Relaxed structures from a DFT study of the reaction CBr4(g) → CBr3* + Br* (dissociative adsorption; CBr3 goes to the As atom and Br to the Ga atom) at a threefold atom at the trench's edge and the dimer atom that it bears (bare Ga and bare As) on clean GaAs(001)-β2(2×4)

They can include metastable forms and reference structures, such as a clean host or a free molecule. Learned potentials proposed many of the starting structures, and made any amorphous part.

A slab (As56Br4CGa44H24), relaxed in r2SCAN+rVV10 with the first 56 atoms held:
129
Lattice="15.9741 0 0 0 15.9741 0 0 0 27.5" pbc="T T F"
H 0.833 0 6
H 3.16 0 6
H 7.154 0 6
H 8.82 0 6
H 11.147 0 6
H 15.141 0 6
H 3.16 3.994 6
H 4.827 3.994 6
H 7.154 3.994 6
H 11.147 3.994 6
H 12.814 3.994 6
H 15.141 3.994 6
H 0.833 7.987 6
H 3.16 7.987 6
H 7.154 7.987 6
H 8.82 7.987 6
H 11.147 7.987 6
H 15.141 7.987 6
H 3.16 11.981 6
H 4.827 11.981 6
H 7.154 11.981 6
H 11.147 11.981 6
H 12.814 11.981 6
H 15.141 11.981 6
As 1.997 0 6.994
As 5.99 0 6.994
As 9.984 0 6.994
As 13.977 0 6.994
As 1.997 3.994 6.994
As 5.99 3.994 6.994
As 9.984 3.994 6.994
As 13.977 3.994 6.994
As 1.997 7.987 6.994
As 5.99 7.987 6.994
As 9.984 7.987 6.994
As 13.977 7.987 6.994
As 1.997 11.981 6.994
As 5.99 11.981 6.994
As 9.984 11.981 6.994
As 13.977 11.981 6.994
Ga 1.997 1.997 8.406
Ga 5.99 1.997 8.406
Ga 9.984 1.997 8.406
Ga 13.977 1.997 8.406
Ga 1.997 5.99 8.406
Ga 5.99 5.99 8.406
Ga 9.984 5.99 8.406
Ga 13.977 5.99 8.406
Ga 1.997 9.984 8.406
Ga 5.99 9.984 8.406
Ga 9.984 9.984 8.406
Ga 13.977 9.984 8.406
Ga 1.997 13.977 8.406
Ga 5.99 13.977 8.406
Ga 9.984 13.977 8.406
Ga 13.977 13.977 8.406
As 4.014 2.004 9.809
As 11.973 1.967 9.761
As 0.046 2.075 9.757
As 8.002 2.082 9.808
As 8.001 5.904 9.803
As 4.016 5.978 9.813
As 11.974 9.948 9.758
As 4.015 9.995 9.809
As 0.047 10.068 9.755
As 8.002 10.052 9.809
As 8.004 13.896 9.809
As 4.015 13.967 9.812
As 12.048 5.991 9.917
As 15.955 5.953 9.898
As 15.959 13.941 9.894
As 12.046 13.982 9.9
Ga 8.057 0.004 11.075
Ga 8.067 7.969 11.078
Ga 4.078 -0.001 11.162
Ga 12.334 0.074 11.227
Ga 15.783 0.104 11.159
Ga 4.073 7.988 11.156
Ga 15.761 8.099 11.153
Ga 12.183 3.879 11.298
Ga 15.895 3.917 11.345
Ga 4.092 3.987 11.286
Ga 12.313 8.072 11.251
Ga 12.216 11.881 11.254
Ga 15.918 11.914 11.345
Ga 4.097 11.98 11.288
Ga 8.053 11.972 11.345
Ga 8.062 4 11.353
As 10.151 -0.001 12.423
As 1.932 8.014 12.434
As 10.131 7.976 12.417
As 1.949 0.014 12.453
As 6.089 0.001 12.471
As 6.09 7.99 12.473
As 2.073 3.978 12.747
As 14.079 0.724 12.814
As 14.032 3.261 12.827
As 6.063 3.971 12.839
As 10.069 3.97 12.755
As 14.074 8.737 12.825
As 14.038 11.274 12.806
As 2.089 11.981 12.765
As 6.061 11.983 12.843
As 10.098 11.985 12.759
Ga 9.499 1.847 13.82
Ga 2.68 1.852 13.826
Ga 2.621 6.138 13.763
Ga 2.671 9.84 13.819
Ga 9.526 9.851 13.791
Ga 2.672 14.133 13.806
Ga 9.475 14.119 13.799
Ga 10.105 6.109 13.994
Ga 6.077 1.783 14.121
Ga 5.938 6.155 14.062
Ga 6.055 9.792 14.104
Ga 6.075 14.179 14.106
Br 12.125 6.133 15.144
As 8.063 6.891 15.245
As 8.037 1.22 15.604
As 4.131 1.252 15.622
As 4.058 6.708 15.586
As 4.121 9.221 15.612
As 8.048 9.34 15.606
As 4.125 14.717 15.605
As 8.032 14.685 15.613
Br 8.049 4.242 16.92
C 8.118 6.206 17.125
Br 9.747 6.727 18.029
Br 6.588 6.827 18.153
